Relaxed structures: amorphous Ga0.8Ge0.2O1.6 on GaN

The learned potential PET-MAD made the insulator by melting and quenching. DFT then relaxed each cell, the stacks only partly.

A periodic stack with two interfaces, and hydrogen caps where the channel is cut (Ga160Ge10H18N120O89), relaxed in r2SCAN:
397
Lattice="9.5674 5.5237 0 -9.5674 5.5237 0 0 0 48.2677" pbc="T T T"
Ga -6.389 5.558 0.012
Ga -3.16 5.565 0.028
Ga -1.631 8.296 0.005
Ga 4.81 8.264 0.004
Ga 1.609 2.739 0.119
Ga -1.619 2.774 0.061
Ga -4.764 8.273 0.064
Ga 6.359 5.556 0.157
N 0.009 7.366 0.541
N -0.024 1.808 0.609
N -4.783 4.604 0.568
N 4.736 4.61 0.616
N 3.189 7.349 0.587
N 1.571 10.125 0.593
N -3.201 1.88 0.737
N -1.595 4.612 0.678
N 1.58 4.599 0.68
N 7.955 4.594 0.695
N -6.353 7.354 0.716
N -3.182 7.374 0.717
Ga 0.003 7.363 2.55
Ga -0.007 1.831 2.584
Ga -3.19 1.854 2.641
Ga -4.78 4.604 2.567
Ga -1.591 4.607 2.603
Ga 1.594 4.609 2.604
Ga 4.767 4.601 2.588
Ga -6.369 7.362 2.628
Ga -3.186 7.367 2.624
Ga 3.188 7.359 2.566
Ga -1.589 10.122 2.615
Ga 1.588 10.125 2.568
N 0 0 3.237
N -4.784 2.762 3.237
N -1.595 2.762 3.237
N 1.595 2.762 3.237
N 4.784 2.762 3.237
N -6.378 5.524 3.237
N -3.189 5.524 3.237
N 0 5.524 3.237
N 3.189 5.524 3.237
N 6.378 5.524 3.237
N -1.595 8.286 3.237
N 1.595 8.286 3.237
Ga 0 0 5.194
Ga -4.784 2.762 5.194
Ga -1.595 2.762 5.194
Ga 1.595 2.762 5.194
Ga 4.784 2.762 5.194
Ga -6.378 5.524 5.194
Ga -3.189 5.524 5.194
Ga 0 5.524 5.194
Ga 3.189 5.524 5.194
Ga 6.378 5.524 5.194
Ga -1.595 8.286 5.194
Ga 1.595 8.286 5.194
N -3.189 1.841 5.835
N 0 1.841 5.835
N 3.189 1.841 5.835
N -7.973 4.603 5.835
N -4.784 4.603 5.835
N -1.595 4.603 5.835
N 1.595 4.603 5.835
N 4.784 4.603 5.835
N 7.973 4.603 5.835
N -3.189 7.365 5.835
N 0 7.365 5.835
N 3.189 7.365 5.835
Ga -3.189 1.841 7.791
Ga 0 1.841 7.791
Ga 3.189 1.841 7.791
Ga -7.973 4.603 7.791
Ga -4.784 4.603 7.791
Ga -1.595 4.603 7.791
Ga 1.595 4.603 7.791
Ga 4.784 4.603 7.791
Ga 7.973 4.603 7.791
Ga -3.189 7.365 7.791
Ga 0 7.365 7.791
Ga 3.189 7.365 7.791
N 0 0 8.432
N -4.784 2.762 8.432
N -1.595 2.762 8.432
N 1.595 2.762 8.432
N 4.784 2.762 8.432
N -6.378 5.524 8.432
N -3.189 5.524 8.432
N 0 5.524 8.432
N 3.189 5.524 8.432
N 6.378 5.524 8.432
N -1.595 8.286 8.432
N 1.595 8.286 8.432
Ga 0 0 10.389
Ga -4.784 2.762 10.389
Ga -1.595 2.762 10.389
Ga 1.595 2.762 10.389
Ga 4.784 2.762 10.389
Ga -6.378 5.524 10.389
Ga -3.189 5.524 10.389
Ga 0 5.524 10.389
Ga 3.189 5.524 10.389
Ga 6.378 5.524 10.389
Ga -1.595 8.286 10.389
Ga 1.595 8.286 10.389
N -3.189 1.841 11.029
N 0 1.841 11.029
N 3.189 1.841 11.029
N -7.973 4.603 11.029
N -4.784 4.603 11.029
N -1.595 4.603 11.029
N 1.595 4.603 11.029
N 4.784 4.603 11.029
N 7.973 4.603 11.029
N -3.189 7.365 11.029
N 0 7.365 11.029
N 3.189 7.365 11.029
H -3.189 1.841 12.049
H 0 1.841 12.049
H 3.189 1.841 12.049
H -7.973 4.603 12.049
H -1.595 4.603 12.049
H 4.784 4.603 12.049
H -3.189 7.365 12.049
H 0 7.365 12.049
H 3.189 7.365 12.049
H -3.189 1.841 16.009
H 0 1.841 16.009
H 3.189 1.841 16.009
H -7.973 4.603 16.009
H -1.595 4.603 16.009
H 4.784 4.603 16.009
H -3.189 7.365 16.009
H 0 7.365 16.009
H 3.189 7.365 16.009
N -3.189 1.841 17.029
N 0 1.841 17.029
N 3.189 1.841 17.029
N -7.973 4.603 17.029
N -4.784 4.603 17.029
N -1.595 4.603 17.029
N 1.595 4.603 17.029
N 4.784 4.603 17.029
N 7.973 4.603 17.029
N -3.189 7.365 17.029
N 0 7.365 17.029
N 3.189 7.365 17.029
Ga 0 0 17.669
Ga -4.784 2.762 17.669
Ga -1.595 2.762 17.669
Ga 1.595 2.762 17.669
Ga 4.784 2.762 17.669
Ga -6.378 5.524 17.669
Ga -3.189 5.524 17.669
Ga 0 5.524 17.669
Ga 3.189 5.524 17.669
Ga 6.378 5.524 17.669
Ga -1.595 8.286 17.669
Ga 1.595 8.286 17.669
N 0 0 19.626
N -4.784 2.762 19.626
N -1.595 2.762 19.626
N 1.595 2.762 19.626
N 4.784 2.762 19.626
N -6.378 5.524 19.626
N -3.189 5.524 19.626
N 0 5.524 19.626
N 3.189 5.524 19.626
N 6.378 5.524 19.626
N -1.595 8.286 19.626
N 1.595 8.286 19.626
Ga -3.189 1.841 20.266
Ga 0 1.841 20.266
Ga 3.189 1.841 20.266
Ga -7.973 4.603 20.266
Ga -4.784 4.603 20.266
Ga -1.595 4.603 20.266
Ga 1.595 4.603 20.266
Ga 4.784 4.603 20.266
Ga 7.973 4.603 20.266
Ga -3.189 7.365 20.266
Ga 0 7.365 20.266
Ga 3.189 7.365 20.266
N -3.189 1.841 22.223
N 0 1.841 22.223
N 3.189 1.841 22.223
N -7.973 4.603 22.223
N -4.784 4.603 22.223
N -1.595 4.603 22.223
N 1.595 4.603 22.223
N 4.784 4.603 22.223
N 7.973 4.603 22.223
N -3.189 7.365 22.223
N 0 7.365 22.223
N 3.189 7.365 22.223
Ga 0 0 22.863
Ga -4.784 2.762 22.863
Ga -1.595 2.762 22.863
Ga 1.595 2.762 22.863
Ga 4.784 2.762 22.863
Ga -6.378 5.524 22.863
Ga -3.189 5.524 22.863
Ga 0 5.524 22.863
Ga 3.189 5.524 22.863
Ga 6.378 5.524 22.863
Ga -1.595 8.286 22.863
Ga 1.595 8.286 22.863
N 0 0 24.82
N -4.784 2.762 24.82
N -1.595 2.762 24.82
N 1.595 2.762 24.82
N 4.784 2.762 24.82
N -6.378 5.524 24.82
N -3.189 5.524 24.82
N 0 5.524 24.82
N 3.189 5.524 24.82
N 6.378 5.524 24.82
N -1.595 8.286 24.82
N 1.595 8.286 24.82
Ga 3.191 1.842 25.441
Ga -4.78 4.61 25.44
Ga -3.187 1.846 25.463
Ga -0.013 1.836 25.498
Ga -7.978 4.608 25.481
Ga -1.587 4.594 25.501
Ga 1.598 4.608 25.457
Ga 4.783 4.601 25.451
Ga -3.184 7.372 25.467
Ga 0.003 7.369 25.453
Ga 3.188 7.361 25.468
Ga -1.594 10.121 25.463
N 3.193 1.846 27.372
N -7.969 4.623 27.432
N -4.755 4.638 27.361
N 1.617 4.611 27.392
N 4.795 4.589 27.391
N -3.17 7.386 27.417
N 0.023 7.383 27.375
N 3.202 7.353 27.419
N 6.363 7.372 27.407
N -1.618 10.103 27.392
N -0.026 1.83 27.463
N -1.558 4.589 27.485
Ga -4.787 2.806 27.994
Ga 1.588 2.759 27.969
Ga -6.358 5.531 27.996
Ga -3.163 5.544 28.027
Ga 3.222 5.511 28.05
Ga 6.379 5.524 27.973
Ga 0.044 5.564 28.045
Ga -4.786 8.275 28.014
Ga 1.607 8.297 28.041
Ga -1.553 8.279 28.054
Ga -0.034 11.013 28.136
Ga -1.623 2.729 28.164
O 1.768 2.887 29.811
O -4.995 3.176 29.786
O -6.149 5.766 29.832
O 0.441 5.761 29.839
O 4.661 2.798 29.899
O 3.349 5.321 29.924
O 9.152 5.407 29.867
O 6.147 5.565 29.864
O -3.25 5.697 29.859
O -1.346 8.077 29.901
O 1.661 8.306 29.869
O -2 2.615 29.976
Ga 3.085 1.858 30.625
Ga 1.675 4.647 30.593
Ga 4.906 4.443 30.771
Ga -4.726 4.889 30.764
Ge 6.875 6.888 30.943
Ga 3.224 8.069 30.925
Ga 0.349 7.436 30.992
Ga -2.603 7.083 31.062
Ga -1.204 9.934 31.163
O -2.879 8.905 31.757
O 2.098 6.967 31.925
O 5.402 7.311 31.869
O -5.889 4.022 31.986
O -1.048 6.478 31.966
O 7.721 5.924 32.106
O -3.918 6.09 32.131
O -0.004 9.002 32.191
O 1.5 4.239 32.287
O -6.43 7.298 32.402
O 4.458 4.479 32.552
Ga 2.927 3.442 33.12
Ga 6.087 3.814 33.535
Ga -0.841 6.237 33.736
Ga 2.234 6.586 33.709
Ga 5.413 7.017 33.667
Ga -6.177 3.951 33.782
Ge -4.174 6.323 33.859
Ga -0.027 9.176 34.072
O 3.722 7.648 34.186
O 1.707 9.984 34.218
O 0.586 7.258 34.328
O -4.482 7.955 34.337
O -0.4 4.49 34.406
O -2.713 2.447 34.526
O 2.585 4.939 34.47
O 6.08 5.477 34.486
O -2.519 5.826 34.492
O -1.855 8.66 34.538
O 1.638 2.494 34.605
O -5 5.022 34.63
O 9.15 5.629 34.731
Ga -8.229 6.18 34.899
Ge 1.165 4.105 35.136
Ga -2.147 4.084 35.166
Ga 7.57 6.337 35.236
O -7.261 6.012 36.41
Ga -2.181 8.308 36.396
O 1.295 4.735 36.714
O -0.47 8.744 36.815
O -1.776 3.989 36.89
O 5.847 3.686 37.089
O 7.428 6.379 37.077
O -2.884 6.792 37.397
Ga 6.033 5.342 37.937
Ge -7.561 6.62 37.973
O 0.629 2.273 38.165
Ga -2.28 5.155 38.163
Ga 0.705 4.147 38.262
Ga -4.31 7.75 38.255
Ga 0.423 8.992 38.332
O 4.586 6.185 38.538
Ga -0.89 0.915 38.557
O -8.798 5.367 38.594
O -6.068 7.267 38.587
O 1.742 7.861 39.024
O 7.499 4.936 39.068
O -0.643 5.032 39.152
O -3.506 4.658 39.382
Ga 3.035 6.465 39.351
O 1.879 4.979 39.557
O -3.598 8.327 39.816
O -1.593 1.908 39.949
O -0.511 8.586 39.925
Ge -2.151 9.152 40.313
Ga 0.43 5.064 40.768
Ga 1.169 8.033 40.88
Ga -2.903 4.174 40.958
O 2.993 7.217 41.119
Ge -2.173 1.302 41.471
O 6.904 5.148 41.591
O 1.428 9.682 41.565
O -3.549 2.482 41.736
O -1.121 4.219 41.676
O 0.133 6.621 41.75
O 1.305 3.628 41.894
O -6.65 6.688 41.928
O -2.181 8.332 41.99
O 4.351 3.964 42.124
O -3.187 5.6 42.141
Ga 4.169 7.831 42.37
O -0.769 1.557 42.537
Ga 2.975 2.904 42.487
Ge -7.134 5.152 42.526
Ga -1.643 6.652 42.513
Ge -0.172 3.166 42.749
Ga 5.99 3.873 42.738
O -5.586 4.187 42.821
Ga -4.121 5.062 43.646
O 3.882 7.028 43.935
O -7.912 5.369 44.06
O 2.657 3.076 44.327
O -0.097 3.886 44.337
O 7.055 6.386 44.369
O -1.824 6.466 44.365
O -3.072 3.757 44.504
O -4.577 6.645 44.49
O -3.07 9.093 44.464
Ga -1.584 4.733 45.435
Ge -3.085 2.062 45.518
Ga 1.491 4.171 45.516
Ga 7.513 4.822 45.517
Ge -3.114 7.433 45.465
Ga 3.265 7.236 45.579
Ga -6.178 7.381 45.558
Ga -8.036 4.704 45.696
O 2.765 5.591 46.325
O 1.977 8.474 46.3
O -0.178 10.637 46.349
O 0.032 5.104 46.431
O -6.635 5.725 46.438
O 4.865 7.938 46.386
O -1.871 2.964 46.505
O -2.81 5.853 46.508
O -4.663 8.013 46.509
O -1.947 8.51 46.47
O 1.927 2.755 46.61
O 6.549 5.898 46.666
Ga -0.003 5.484 48.236
Ga 3.128 5.488 48.195
Ga 9.495 5.49 48.215
Ga 1.615 8.287 48.196

A periodic stack with two interfaces, and hydrogen caps where the channel is cut (Ga160Ge10H18N120O89), relaxed in r2SCAN:
397
Lattice="9.5674 5.5237 0 -9.5674 5.5237 0 0 0 46.6495" pbc="T T T"
Ga -4.753 2.748 -0.001
Ga -1.59 2.719 -0.001
Ga 1.626 2.718 0.006
Ga -6.393 5.502 0.037
Ga -1.576 8.239 0.018
Ga 0.009 11.008 0.011
Ga 4.767 2.772 0.103
Ga 3.193 5.533 0.076
Ga 6.402 5.494 0.078
N -4.791 4.593 0.642
N -1.644 4.584 0.574
N 1.603 4.572 0.621
N 0.015 7.273 0.61
N 3.195 7.378 0.642
N 1.59 10.074 0.63
N 0.011 1.807 0.652
N 4.784 4.613 0.692
N -6.376 7.348 0.696
N 6.397 7.342 0.653
N -3.19 7.377 0.665
N -1.57 10.082 0.658
Ga -3.185 1.844 2.597
Ga 0.002 1.836 2.591
Ga 3.185 1.841 2.616
Ga -4.782 4.606 2.584
Ga -1.602 4.605 2.554
Ga 1.59 4.599 2.578
Ga 4.783 4.605 2.623
Ga 0.006 7.347 2.565
Ga -3.186 7.366 2.601
Ga 3.187 7.374 2.588
Ga -1.587 10.119 2.599
Ga 1.594 10.118 2.584
N 0 0 3.237
N -4.784 2.762 3.237
N -1.595 2.762 3.237
N 1.595 2.762 3.237
N 4.784 2.762 3.237
N -6.378 5.524 3.237
N -3.189 5.524 3.237
N 0 5.524 3.237
N 3.189 5.524 3.237
N 6.378 5.524 3.237
N -1.595 8.286 3.237
N 1.595 8.286 3.237
Ga 0 0 5.194
Ga -4.784 2.762 5.194
Ga -1.595 2.762 5.194
Ga 1.595 2.762 5.194
Ga 4.784 2.762 5.194
Ga -6.378 5.524 5.194
Ga -3.189 5.524 5.194
Ga 0 5.524 5.194
Ga 3.189 5.524 5.194
Ga 6.378 5.524 5.194
Ga -1.595 8.286 5.194
Ga 1.595 8.286 5.194
N -3.189 1.841 5.834
N 0 1.841 5.834
N 3.189 1.841 5.834
N -7.973 4.603 5.834
N -4.784 4.603 5.834
N -1.595 4.603 5.834
N 1.595 4.603 5.834
N 4.784 4.603 5.834
N 7.973 4.603 5.834
N -3.189 7.365 5.834
N 0 7.365 5.834
N 3.189 7.365 5.834
Ga -3.189 1.841 7.791
Ga 0 1.841 7.791
Ga 3.189 1.841 7.791
Ga -7.973 4.603 7.791
Ga -4.784 4.603 7.791
Ga -1.595 4.603 7.791
Ga 1.595 4.603 7.791
Ga 4.784 4.603 7.791
Ga 7.973 4.603 7.791
Ga -3.189 7.365 7.791
Ga 0 7.365 7.791
Ga 3.189 7.365 7.791
N 0 0 8.432
N -4.784 2.762 8.432
N -1.595 2.762 8.432
N 1.595 2.762 8.432
N 4.784 2.762 8.432
N -6.378 5.524 8.432
N -3.189 5.524 8.432
N 0 5.524 8.432
N 3.189 5.524 8.432
N 6.378 5.524 8.432
N -1.595 8.286 8.432
N 1.595 8.286 8.432
Ga 0 0 10.389
Ga -4.784 2.762 10.389
Ga -1.595 2.762 10.389
Ga 1.595 2.762 10.389
Ga 4.784 2.762 10.389
Ga -6.378 5.524 10.389
Ga -3.189 5.524 10.389
Ga 0 5.524 10.389
Ga 3.189 5.524 10.389
Ga 6.378 5.524 10.389
Ga -1.595 8.286 10.389
Ga 1.595 8.286 10.389
N -3.189 1.841 11.029
N 0 1.841 11.029
N 3.189 1.841 11.029
N -7.973 4.603 11.029
N -4.784 4.603 11.029
N -1.595 4.603 11.029
N 1.595 4.603 11.029
N 4.784 4.603 11.029
N 7.973 4.603 11.029
N -3.189 7.365 11.029
N 0 7.365 11.029
N 3.189 7.365 11.029
H -3.189 1.841 12.049
H 0 1.841 12.049
H 3.189 1.841 12.049
H -7.973 4.603 12.049
H -1.595 4.603 12.049
H 4.784 4.603 12.049
H -3.189 7.365 12.049
H 0 7.365 12.049
H 3.189 7.365 12.049
H -3.189 1.841 16.009
H 0 1.841 16.009
H 3.189 1.841 16.009
H -7.973 4.603 16.009
H -1.595 4.603 16.009
H 4.784 4.603 16.009
H -3.189 7.365 16.009
H 0 7.365 16.009
H 3.189 7.365 16.009
N -3.189 1.841 17.029
N 0 1.841 17.029
N 3.189 1.841 17.029
N -7.973 4.603 17.029
N -4.784 4.603 17.029
N -1.595 4.603 17.029
N 1.595 4.603 17.029
N 4.784 4.603 17.029
N 7.973 4.603 17.029
N -3.189 7.365 17.029
N 0 7.365 17.029
N 3.189 7.365 17.029
Ga 0 0 17.669
Ga -4.784 2.762 17.669
Ga -1.595 2.762 17.669
Ga 1.595 2.762 17.669
Ga 4.784 2.762 17.669
Ga -6.378 5.524 17.669
Ga -3.189 5.524 17.669
Ga 0 5.524 17.669
Ga 3.189 5.524 17.669
Ga 6.378 5.524 17.669
Ga -1.595 8.286 17.669
Ga 1.595 8.286 17.669
N 0 0 19.626
N -4.784 2.762 19.626
N -1.595 2.762 19.626
N 1.595 2.762 19.626
N 4.784 2.762 19.626
N -6.378 5.524 19.626
N -3.189 5.524 19.626
N 0 5.524 19.626
N 3.189 5.524 19.626
N 6.378 5.524 19.626
N -1.595 8.286 19.626
N 1.595 8.286 19.626
Ga -3.189 1.841 20.266
Ga 0 1.841 20.266
Ga 3.189 1.841 20.266
Ga -7.973 4.603 20.266
Ga -4.784 4.603 20.266
Ga -1.595 4.603 20.266
Ga 1.595 4.603 20.266
Ga 4.784 4.603 20.266
Ga 7.973 4.603 20.266
Ga -3.189 7.365 20.266
Ga 0 7.365 20.266
Ga 3.189 7.365 20.266
N -3.189 1.841 22.223
N 0 1.841 22.223
N 3.189 1.841 22.223
N -7.973 4.603 22.223
N -4.784 4.603 22.223
N -1.595 4.603 22.223
N 1.595 4.603 22.223
N 4.784 4.603 22.223
N 7.973 4.603 22.223
N -3.189 7.365 22.223
N 0 7.365 22.223
N 3.189 7.365 22.223
Ga 0 0 22.863
Ga -4.784 2.762 22.863
Ga -1.595 2.762 22.863
Ga 1.595 2.762 22.863
Ga 4.784 2.762 22.863
Ga -6.378 5.524 22.863
Ga -3.189 5.524 22.863
Ga 0 5.524 22.863
Ga 3.189 5.524 22.863
Ga 6.378 5.524 22.863
Ga -1.595 8.286 22.863
Ga 1.595 8.286 22.863
N 0 0 24.82
N -4.784 2.762 24.82
N -1.595 2.762 24.82
N 1.595 2.762 24.82
N 4.784 2.762 24.82
N -6.378 5.524 24.82
N -3.189 5.524 24.82
N 0 5.524 24.82
N 3.189 5.524 24.82
N 6.378 5.524 24.82
N -1.595 8.286 24.82
N 1.595 8.286 24.82
Ga -0.015 1.847 25.448
Ga 7.955 4.597 25.449
Ga -6.359 7.361 25.447
Ga 1.602 10.121 25.432
Ga -3.195 1.85 25.451
Ga -4.782 4.608 25.463
Ga -1.596 4.615 25.495
Ga 1.594 4.617 25.457
Ga 4.785 4.607 25.484
Ga -3.177 7.371 25.488
Ga -0.001 7.357 25.512
Ga 3.187 7.375 25.464
N -3.234 1.897 27.374
N -0.032 1.869 27.404
N -7.972 4.605 27.354
N -4.799 4.641 27.405
N 1.614 4.623 27.415
N 7.914 4.618 27.386
N -6.318 7.379 27.399
N 3.17 7.406 27.422
N 4.785 4.636 27.466
N -1.606 4.658 27.456
N 0.012 7.34 27.501
N -3.14 7.407 27.45
Ga 1.621 2.757 27.893
Ga 9.53 5.51 27.894
Ga -4.809 2.82 28.038
Ga -6.401 5.538 28.045
Ga 3.178 5.581 28.047
Ga -1.653 2.8 28.092
Ga -3.217 5.561 28.091
Ga 6.395 5.624 28.064
Ga -4.73 8.303 28.064
Ga 1.59 8.323 28.075
Ga 0.013 5.472 28.168
Ga -1.562 8.336 28.153
O 1.734 2.546 29.735
O 0.018 10.769 29.694
O -1.956 2.957 29.84
O -3.789 5.831 29.839
O -5.06 3.031 29.915
O -6.66 5.537 29.881
O 3.346 5.778 29.93
O 6.184 5.957 29.9
O 5.15 3.079 29.964
O 0.229 5.037 29.991
O 1.606 8.334 29.983
O -1.362 8.468 29.988
Ga 4.88 4.844 30.474
Ga 1.266 0.821 30.566
Ge 0.859 3.683 30.832
Ge 0.112 9.12 30.815
Ga -3.259 2.327 30.916
Ga -5.212 4.822 30.935
Ga 3.146 7.533 30.92
Ga -3.77 7.197 31.051
O 0.199 2.225 31.594
O -3.564 4.121 31.828
O -8.716 5.069 31.853
O -5.261 6.512 31.973
O 2.02 3.881 32.143
O 4.752 7.306 32.139
O 4.672 4.751 32.311
O 2.188 6.656 32.341
O -0.061 8.12 32.254
O -2.344 1.486 32.371
O -6.28 3.924 32.364
O -2.759 6.794 32.749
Ge 2.968 5.151 32.802
Ga -0.905 2.322 33.086
Ge -2.74 4.95 33.167
Ga 5.961 5.952 33.214
O -1.209 4.156 33.301
Ga -7.66 4.824 33.303
O 7.101 4.532 33.639
Ga 1.076 7.761 33.644
Ga 4.462 8.463 33.66
Ga -5.226 6.445 33.82
Ga -2.881 8.271 34.06
O -4.275 4.787 34.186
O -0.147 1.213 34.34
O -6.954 6.159 34.359
O -4.69 8.11 34.396
O 0.723 9.529 34.397
O 3.194 5.121 34.506
O 2.918 8.065 34.585
O 5.443 6.893 34.728
Ga -0.945 10.207 34.847
O 0.799 6.615 35.087
O -1.528 8.393 35.246
Ga 1.335 1.62 35.347
O -2.18 5.807 35.58
Ga 3.893 3.786 35.743
Ga 2.65 6.657 35.747
O -2.581 3.133 35.778
O 2.223 3.058 35.984
Ga -0.783 6.919 36.013
O 7.839 5.603 36.306
Ga 6.537 6.978 36.295
Ge -2.841 4.586 36.667
O 3.72 5.497 36.831
O 5.189 3.102 36.912
O 0.655 1.555 37.099
O 0.543 9.759 37.108
O -4.369 4.975 37.407
O 2.306 7.327 37.566
Ga 9.222 5.659 37.662
O 1.036 5.003 37.779
O -0.589 7.166 37.828
Ga 1.308 3.109 37.885
O -1.687 4.284 38.015
Ga 0.91 8.354 38.139
O 6.489 7.08 38.182
Ge 2.692 5.63 38.327
Ge 4.658 3.232 38.543
O 2.954 3.684 38.536
Ga -0.493 5.49 38.756
Ga -1.699 2.597 39.088
Ga -4.619 5.395 39.167
Ga 6.853 5.341 39.29
O 8.497 6.071 39.301
O 0.132 3.105 39.401
O 5.222 4.671 39.362
O -5.005 7.288 39.482
O 0.803 8.935 39.909
O 2.904 6.073 39.963
O -3.072 5.529 40.091
O -6.035 4.998 40.223
O -2.201 9.108 40.341
O 1.491 0.961 40.419
O -0.259 6.276 40.357
Ga -0.672 8.111 40.718
O -2.156 3.034 40.769
Ga -7.751 4.682 40.875
Ga -6.314 7.062 40.855
O 2.514 3.277 41.135
Ga 0.699 2.51 41.171
Ga 3.144 5.002 41.449
Ge -2.77 4.509 41.464
Ga 6.493 3.77 42.034
Ga 0.087 5.753 42.188
O 0.119 3.876 42.318
O 4.816 4.626 42.339
O -4.118 4.176 42.493
O 3.822 7.458 42.512
O -0.375 7.657 42.491
O -1.762 5.472 42.574
O 1.876 5.812 42.57
O -6.295 6.669 42.63
O 1.367 10.004 42.643
O 6.589 7.034 42.747
O -3.551 7.656 42.724
O -1.579 10.075 42.815
O 0.17 1.546 42.861
Ge -4.274 2.56 43.198
Ga -7.902 6.1 43.683
Ga 7.921 6.217 43.718
Ga -2.214 6.865 43.733
Ga -0.04 9.115 43.725
Ga 2.613 7.027 43.781
Ge 0.063 3.238 44.005
Ga -5.039 6.823 43.963
Ga 4.825 4.689 44.208
O -0.057 4.922 44.74
O 1.472 8.109 44.737
O -1.375 2.434 44.794
O 1.501 2.548 44.807
O -3.509 6.011 44.817
O -1.364 8.086 44.834
O 0.015 10.822 44.792
O -4.739 2.825 44.855
O 4.567 2.972 44.909
O 6.408 5.38 44.892
O 3.404 5.679 44.875
O -6.443 5.793 44.89
Ga -0.005 5.425 46.536
Ga -3.249 5.548 46.616
Ga 1.586 8.237 46.611
